Relaxed structures: In0.4375Al0.4375Ga0.125As0.375P0.625/In0.5625Al0.25Ga0.1875As0.9375P0.0625 on InP(110)

Each layer is strained to the substrate's lattice, and an alloy is one quasirandom cell.

Bulk In0.4375Al0.4375Ga0.125As0.375P0.625, strained in its (110) plane (7 Al, 6 As, 2 Ga, 7 In and 10 P atoms), relaxed in r2SCAN+rVV10:
32
Lattice="8.3226 0 0 0 11.77 0 0 0 7.9433" pbc="T T T"
As 2.07 4.618 1.015
Al 4.235 5.885 1.036
P 6.144 10.223 1.009
In 8.283 11.704 1.028
P 6.238 4.5 1.119
Ga 8.243 5.965 1.076
P 2.177 10.33 1.108
Ga 4.202 11.665 1.075
P 8.31 7.537 2.897
P 4.292 1.379 2.969
P 8.197 1.579 2.975
In 2.126 2.849 2.955
Al 6.204 2.934 2.96
As 4.174 7.406 2.98
Al 2.08 8.838 2.961
Al 6.243 8.831 2.963
P 6.137 4.401 4.846
P 2.166 10.313 4.842
Al 4.24 5.873 4.921
In 8.249 5.914 4.889
P 6.153 10.207 4.945
Al 4.197 11.658 4.877
In 8.283 11.709 4.927
As 2.179 4.52 4.953
As 4.298 7.281 6.947
As 4.178 1.266 6.957
P 8.304 1.465 6.952
In 2.086 2.895 6.983
In 6.23 2.966 6.977
As 8.204 7.434 7.033
In 2.143 8.839 6.96
Al 6.189 8.875 6.961

Bulk In0.5625Al0.25Ga0.1875As0.9375P0.0625, strained in its (110) plane (4 Al, 15 As, 3 Ga, 9 In and 1 P atoms), relaxed in r2SCAN+rVV10:
32
Lattice="8.3226 0 0 0 11.77 0 0 0 8.3158" pbc="T T T"
As 2.09 4.43 1.032
In 4.204 5.973 1.031
As 6.218 10.094 1.026
As 6.23 4.308 1.143
In 8.281 5.931 1.081
As 2.093 10.196 1.13
In 4.193 11.719 1.075
In 8.282 11.707 1.07
As 0.003 7.555 3.134
As 4.264 1.444 3.223
As 8.216 1.471 3.23
In 2.101 2.935 3.173
Ga 6.216 2.925 3.175
As 4.162 7.463 3.228
Al 2.102 8.861 3.164
Ga 6.223 8.851 3.163
As 6.136 4.449 5.102
As 2.083 10.399 5.084
As 2.197 4.574 5.208
In 8.288 5.931 5.164
Al 4.207 5.983 5.211
As 6.233 10.29 5.199
Al 4.19 11.715 5.165
Al 8.288 11.716 5.171
As 4.16 1.328 7.177
As 0.001 1.353 7.172
In 2.096 2.919 7.224
In 6.227 2.912 7.231
P 4.278 7.361 7.167
In 2.144 8.818 7.211
Ga 6.185 8.807 7.22
As 8.217 7.443 7.269

A superlattice of the two layers (22 Al, 42 As, 10 Ga, 32 In and 22 P atoms), relaxed in r2SCAN:
128
Lattice="8.3226 0 0 0 11.77 0 0 0 32.5183" pbc="T T T"
As 2.083 4.636 0.932
Al 4.242 5.93 0.919
Ga 8.241 5.958 1.044
P 6.134 10.202 0.976
In 8.288 11.658 0.962
P 6.231 4.517 1.068
P 2.192 10.31 1.08
Ga 4.205 11.65 1.058
P 4.295 1.378 2.93
P 8.2 1.574 2.886
In 2.133 2.853 2.873
Al 6.202 2.935 2.9
As 4.176 7.394 2.911
P 8.311 7.531 2.861
Al 2.085 8.825 2.926
Al 6.241 8.819 2.926
P 6.141 4.392 4.792
In 8.25 5.903 4.84
P 2.167 10.312 4.793
Al 4.198 11.655 4.83
As 2.179 4.507 4.889
Al 4.242 5.86 4.853
P 6.155 10.208 4.895
In 8.285 11.717 4.863
As 4.178 1.265 6.899
P 8.304 1.46 6.903
In 2.087 2.893 6.931
In 6.231 2.96 6.924
As 4.299 7.274 6.881
In 2.143 8.833 6.905
Al 6.19 8.871 6.906
As 8.204 7.43 6.973
As 2.072 4.611 8.915
Al 4.236 5.882 8.92
P 6.143 10.219 8.897
In 8.284 11.704 8.931
P 6.239 4.497 9.006
Ga 8.243 5.962 8.954
P 2.178 10.325 8.992
Ga 4.201 11.662 8.951
P 4.294 1.38 10.833
Al 6.205 2.931 10.848
P 8.309 7.536 10.765
Al 2.079 8.831 10.841
Al 6.243 8.825 10.848
P 8.198 1.576 10.89
In 2.129 2.85 10.868
As 4.173 7.394 10.871
P 6.142 4.397 12.735
In 8.248 5.899 12.737
P 2.165 10.321 12.707
Al 4.194 11.649 12.72
Al 4.238 5.86 12.819
P 6.151 10.213 12.821
In 8.284 11.703 12.848
As 2.17 4.516 12.882
As 4.164 1.303 14.732
In 6.238 2.911 14.832
As 4.287 7.321 14.802
As 8.207 7.448 14.836
In 2.124 8.836 14.803
Al 6.205 8.852 14.81
P 8.305 1.419 14.914
In 2.069 2.872 14.9
As 6.233 10.112 16.947
As 2.073 4.414 17.002
In 4.194 5.933 17.045
In 8.278 5.944 16.99
As 2.077 10.221 17.043
In 4.196 11.727 16.979
In 8.274 11.756 17.017
As 6.237 4.296 17.077
As 4.263 1.439 19.147
In 2.096 2.929 19.139
Ga 6.218 2.922 19.116
As 0.003 7.558 19.057
Al 2.094 8.881 19.083
Ga 6.229 8.866 19.089
As 8.213 1.472 19.198
As 4.159 7.486 19.185
As 6.129 4.46 21.036
As 2.082 10.4 21.022
In 8.288 5.936 21.097
As 6.232 10.292 21.138
Al 4.19 11.717 21.102
Al 8.286 11.713 21.121
As 2.201 4.588 21.154
Al 4.207 6.003 21.163
As 4.161 1.327 23.121
As -0.001 1.361 23.107
P 4.277 7.367 23.121
In 2.097 2.922 23.158
In 6.225 2.92 23.166
As 8.215 7.444 23.212
In 2.14 8.822 23.153
Ga 6.183 8.811 23.16
As 2.088 4.435 25.277
In 4.201 5.976 25.298
As 6.218 10.099 25.283
In 4.192 11.724 25.349
In 8.281 11.707 25.311
As 6.228 4.311 25.4
In 8.28 5.939 25.352
As 2.092 10.198 25.391
In 2.099 2.931 27.405
Ga 6.214 2.925 27.43
As 0.004 7.556 27.418
Al 2.101 8.871 27.432
Ga 6.224 8.86 27.424
As 4.263 1.439 27.512
As 8.214 1.467 27.46
As 4.162 7.476 27.487
As 6.131 4.454 29.354
As 2.207 4.578 29.424
As 2.086 10.391 29.369
Al 8.286 11.722 29.401
In 8.291 5.94 29.463
Al 4.21 5.997 29.464
As 6.233 10.284 29.47
Al 4.194 11.725 29.477
As 8.318 1.407 31.353
As 4.175 1.288 31.55
In 2.119 2.937 31.452
In 6.213 2.966 31.521
P 4.289 7.313 31.468
In 2.164 8.818 31.516
Ga 6.168 8.826 31.518
As 8.213 7.432 31.604
